Relaxed crystal structures

BaCoO3 (C2/m), relaxed in r2SCAN:
{"group": "C2/m", "cell": {"a": 9.765, "b": 5.616, "c": 14.178, "beta": 103.31}, "sites": [["Ba", "4i", 0.1397, 0, 0.4204], ["Ba", "4i", 0.2531, 0, 0.7488], ["Ba", "4i", 0.3577, 0, 0.0817], ["Co", "2a", 0, 0, 0], ["Co", "2d", 0, 0.5, 0.5], ["Co", "4i", 0.0565, 0, 0.1778], ["Co", "4i", 0.4431, 0, 0.3239], ["O", "4i", 0.1178, 0, 0.9116], ["O", "4i", 0.2388, 0, 0.2528], ["O", "4i", 0.3826, 0, 0.5895], ["O", "8j", 0.0109, 0.2537, 0.7514], ["O", "8j", 0.099, 0.2159, 0.0883], ["O", "8j", 0.1015, 0.2824, 0.5865]]}

CaCoO3 (C2/m), relaxed in r2SCAN:
{"group": "C2/m", "cell": {"a": 9.203, "b": 5.203, "c": 13.755, "beta": 103.88}, "sites": [["Ca", "4i", 0.1297, 0, 0.434], ["Ca", "4i", 0.3013, 0, 0.7509], ["Ca", "4i", 0.3428, 0, 0.0824], ["Co", "2a", 0, 0, 0], ["Co", "2d", 0, 0.5, 0.5], ["Co", "4i", 0.008, 0, 0.1793], ["Co", "4i", 0.3892, 0, 0.3207], ["O", "4i", 0.1572, 0, 0.9364], ["O", "4i", 0.1714, 0, 0.2803], ["O", "4i", 0.4117, 0, 0.611], ["O", "8j", 0.1007, 0.2502, 0.7681], ["O", "8j", 0.0792, 0.2336, 0.1005], ["O", "8j", 0.1272, 0.2638, 0.5758]]}

RaCoO3 (C2/m), relaxed in r2SCAN:
{"group": "C2/m", "cell": {"a": 10.002, "b": 5.742, "c": 14.294, "beta": 103.37}, "sites": [["Ra", "4i", 0.141, 0, 0.4216], ["Ra", "4i", 0.251, 0, 0.7489], ["Ra", "4i", 0.3578, 0, 0.0801], ["Co", "2a", 0, 0, 0], ["Co", "2d", 0, 0.5, 0.5], ["Co", "4i", 0.0582, 0, 0.1776], ["Co", "4i", 0.4465, 0, 0.3237], ["O", "4i", 0.1131, 0, 0.9106], ["O", "4i", 0.2377, 0, 0.2508], ["O", "4i", 0.385, 0, 0.5889], ["O", "8j", 0.0082, 0.2555, 0.7506], ["O", "8j", 0.0977, 0.2104, 0.088], ["O", "8j", 0.0984, 0.2879, 0.5873]]}

SrCoO3 (C2/m), relaxed in r2SCAN:
{"group": "C2/m", "cell": {"a": 9.425, "b": 5.391, "c": 13.934, "beta": 103.95}, "sites": [["Sr", "4i", 0.1312, 0, 0.4263], ["Sr", "4i", 0.2753, 0, 0.7483], ["Sr", "4i", 0.3517, 0, 0.0789], ["Co", "2a", 0, 0, 0], ["Co", "2d", 0, 0.5, 0.5], ["Co", "4i", 0.0374, 0, 0.1764], ["Co", "4i", 0.4192, 0, 0.321], ["O", "4i", 0.137, 0, 0.926], ["O", "4i", 0.2058, 0, 0.2696], ["O", "4i", 0.3926, 0, 0.5989], ["O", "8j", 0.0555, 0.251, 0.7617], ["O", "8j", 0.0962, 0.2298, 0.0937], ["O", "8j", 0.1137, 0.2711, 0.5822]]}

BaRhO3 (C2/m), relaxed in r2SCAN:
{"group": "C2/m", "cell": {"a": 9.978, "b": 5.74, "c": 15.034, "beta": 103.27}, "sites": [["Ba", "4i", 0.1308, 0, 0.4249], ["Ba", "4i", 0.275, 0, 0.7492], ["Ba", "4i", 0.3509, 0, 0.0787], ["Rh", "2a", 0, 0, 0], ["Rh", "2d", 0, 0.5, 0.5], ["Rh", "4i", 0.0338, 0, 0.1769], ["Rh", "4i", 0.416, 0, 0.3231], ["O", "4i", 0.1392, 0, 0.9234], ["O", "4i", 0.2104, 0, 0.2701], ["O", "4i", 0.3936, 0, 0.599], ["O", "8j", 0.0488, 0.2541, 0.7617], ["O", "8j", 0.0962, 0.2282, 0.0952], ["O", "8j", 0.116, 0.2685, 0.5839]]}
